Relaxed crystal structures

Sr2CoPd6 (Fm-3m), relaxed in r2SCAN:
{"group": "Fm-3m", "cell": {"a": 8.815}, "sites": [["Sr", "8c", 0.25, 0.25, 0.25], ["Co", "4a", 0, 0, 0], ["Pd", "24e", 0.2769, 0, 0]]}

Sr2NiPd6 (R-3m), relaxed in r2SCAN:
{"group": "R-3m", "cell": {"a": 5.71, "c": 17.919}, "sites": [["Sr", "6c", 0, 0, 0.2816], ["Ni", "3a", 0, 0, 0], ["Pd", "18h", 0.1645, 0.8355, 0.107]]}

Sr2Pd6Cu (R-3m), relaxed in r2SCAN:
{"group": "R-3m", "cell": {"a": 5.734, "c": 17.854}, "sites": [["Sr", "6c", 0, 0, 0.2808], ["Cu", "3a", 0, 0, 0], ["Pd", "18h", 0.1655, 0.8345, 0.1069]]}

Sr2NiPd3 (R-3m), relaxed in r2SCAN:
{"group": "R-3m", "cell": {"a": 5.577, "c": 12.908}, "sites": [["Sr", "6c", 0, 0, 0.3732], ["Ni", "3a", 0, 0, 0], ["Pd", "9d", 0.5, 0, 0.5]]}

SrNiPd4 (P-6m2), relaxed in r2SCAN:
{"group": "P-6m2", "cell": {"a": 5.43, "c": 4.225}, "sites": [["Sr", "1a", 0, 0, 0], ["Ni", "1c", "1/3", "2/3", 0], ["Pd", "1e", "2/3", "1/3", 0], ["Pd", "3k", 0.4962, 0.5038, 0.5]]}

Sr4CoPd3 (Amm2), relaxed in r2SCAN:
{"group": "Amm2", "cell": {"a": 8.949, "b": 4.346, "c": 11.424}, "sites": [["Sr", "2a", 0, 0, 0.1506], ["Sr", "2b", 0.5, 0, 0.138], ["Sr", "4c", 0.2577, 0, 0.8635], ["Co", "2a", 0, 0, 0.4474], ["Pd", "2b", 0.5, 0, 0.4322], ["Pd", "4c", 0.2408, 0, 0.5674]]}

Sr3NiPd8 (R3m), relaxed in r2SCAN:
{"group": "R3m", "cell": {"a": 5.487, "c": 26.357}, "sites": [["Sr", "3a", 0, 0, 0], ["Sr", "3a", 0, 0, 0.1395], ["Sr", "3a", 0, 0, 0.8605], ["Ni", "3a", 0, 0, 0.3325], ["Pd", "3a", 0, 0, 0.6674], ["Pd", "3a", 0, 0, 0.5006], ["Pd", "9b", 0.4986, 0.5014, 0.0809], ["Pd", "9b", 0.4978, 0.5022, 0.9197]]}

Sr3NiPd8 (R3m), relaxed in PBEsol:
{"group": "R3m", "cell": {"a": 5.419, "c": 26.157}, "sites": [["Sr", "3a", 0, 0, 0], ["Sr", "3a", 0, 0, 0.1398], ["Sr", "3a", 0, 0, 0.86], ["Ni", "3a", 0, 0, 0.3327], ["Pd", "3a", 0, 0, 0.6671], ["Pd", "3a", 0, 0, 0.5004], ["Pd", "9b", 0.4988, 0.5012, 0.0808], ["Pd", "9b", 0.4977, 0.5023, 0.9193]]}

Sr5Ni2Pd11 (R-3m), relaxed in r2SCAN:
{"group": "R-3m", "cell": {"a": 5.507, "c": 39.388}, "sites": [["Sr", "3a", 0, 0, 0], ["Sr", "6c", 0, 0, 0.0914], ["Sr", "6c", 0, 0, 0.4571], ["Ni", "6c", 0, 0, 0.334], ["Pd", "6c", 0, 0, 0.2244], ["Pd", "9d", 0.5, 0, 0.5], ["Pd", "18h", 0.5001, 0.4999, 0.0506]]}

Sr7Ni2Pd15 (P-3m1), relaxed in r2SCAN:
{"group": "P-3m1", "cell": {"a": 5.52, "c": 17.66}, "sites": [["Sr", "1a", 0, 0, 0], ["Sr", "2c", 0, 0, 0.2032], ["Sr", "2d", "1/3", "2/3", 0.2753], ["Sr", "2d", "1/3", "2/3", 0.4676], ["Ni", "2d", "1/3", "2/3", 0.0014], ["Pd", "6i", 0.5002, 0.4998, 0.1125], ["Pd", "2d", "1/3", "2/3", 0.7572], ["Pd", "6i", 0.8337, 0.1663, 0.3709], ["Pd", "1b", 0, 0, 0.5]]}

Sr7Ni2Pd15 (P-3m1), relaxed in PBEsol:
{"group": "P-3m1", "cell": {"a": 5.459, "c": 17.502}, "sites": [["Sr", "1a", 0, 0, 0], ["Sr", "2c", 0, 0, 0.2037], ["Sr", "2d", "1/3", "2/3", 0.2752], ["Sr", "2d", "1/3", "2/3", 0.4676], ["Ni", "2d", "1/3", "2/3", 0.0008], ["Pd", "6i", 0.5001, 0.4999, 0.1132], ["Pd", "2d", "1/3", "2/3", 0.7569], ["Pd", "6i", 0.8337, 0.1663, 0.371], ["Pd", "1b", 0, 0, 0.5]]}

Sr3NiPd8 (P-6m2), relaxed in PBEsol:
{"group": "P-6m2", "cell": {"a": 5.418, "c": 17.397}, "sites": [["Sr", "1a", 0, 0, 0], ["Sr", "2g", 0, 0, 0.206], ["Sr", "2h", "1/3", "2/3", 0.2867], ["Sr", "1d", "1/3", "2/3", 0.5], ["Ni", "1c", "1/3", "2/3", 0], ["Ni", "1e", "2/3", "1/3", 0], ["Pd", "6n", 0.4992, 0.5008, 0.1145], ["Pd", "2i", "2/3", "1/3", 0.244], ["Pd", "6n", 0.8342, 0.1658, 0.3725], ["Pd", "1b", 0, 0, 0.5], ["Pd", "1f", "2/3", "1/3", 0.5]]}

Sr5Ni2Pd11 (P-6m2), relaxed in r2SCAN:
{"group": "P-6m2", "cell": {"a": 5.502, "c": 13.178}, "sites": [["Sr", "1a", 0, 0, 0], ["Sr", "2g", 0, 0, 0.2719], ["Sr", "2h", "1/3", "2/3", 0.3719], ["Ni", "1c", "1/3", "2/3", 0], ["Ni", "1e", "2/3", "1/3", 0], ["Pd", "6n", 0.4996, 0.5004, 0.1513], ["Pd", "2i", "2/3", "1/3", 0.3261], ["Pd", "3k", 0.8345, 0.1655, 0.5]]}

Sr9Ni2Pd19 (P-3m1), relaxed in r2SCAN:
{"group": "P-3m1", "cell": {"a": 5.526, "c": 22.255}, "sites": [["Sr", "1a", 0, 0, 0], ["Sr", "2c", 0, 0, 0.1603], ["Sr", "2d", "1/3", "2/3", 0.2185], ["Sr", "2d", "1/3", "2/3", 0.3713], ["Sr", "2c", 0, 0, 0.4242], ["Ni", "2d", "1/3", "2/3", 0.0013], ["Pd", "6i", 0.5002, 0.4998, 0.0894], ["Pd", "2d", "1/3", "2/3", 0.8075], ["Pd", "6i", 0.8342, 0.1658, 0.2948], ["Pd", "2d", "1/3", "2/3", 0.6022], ["Pd", "3f", 0.5, 0, 0.5]]}

Sr9Ni2Pd19 (R-3m), relaxed in r2SCAN:
{"group": "R-3m", "cell": {"a": 5.529, "c": 66.56}, "sites": [["Sr", "3a", 0, 0, 0], ["Sr", "6c", 0, 0, 0.0538], ["Sr", "6c", 0, 0, 0.2605], ["Sr", "6c", 0, 0, 0.2095], ["Sr", "6c", 0, 0, 0.4744], ["Ni", "6c", 0, 0, 0.333], ["Pd", "18h", 0.4998, 0.5002, 0.0298], ["Pd", "6c", 0, 0, 0.3977], ["Pd", "18h", 0.1663, 0.8337, 0.0983], ["Pd", "6c", 0, 0, 0.1325], ["Pd", "9d", 0.5, 0, 0.5]]}
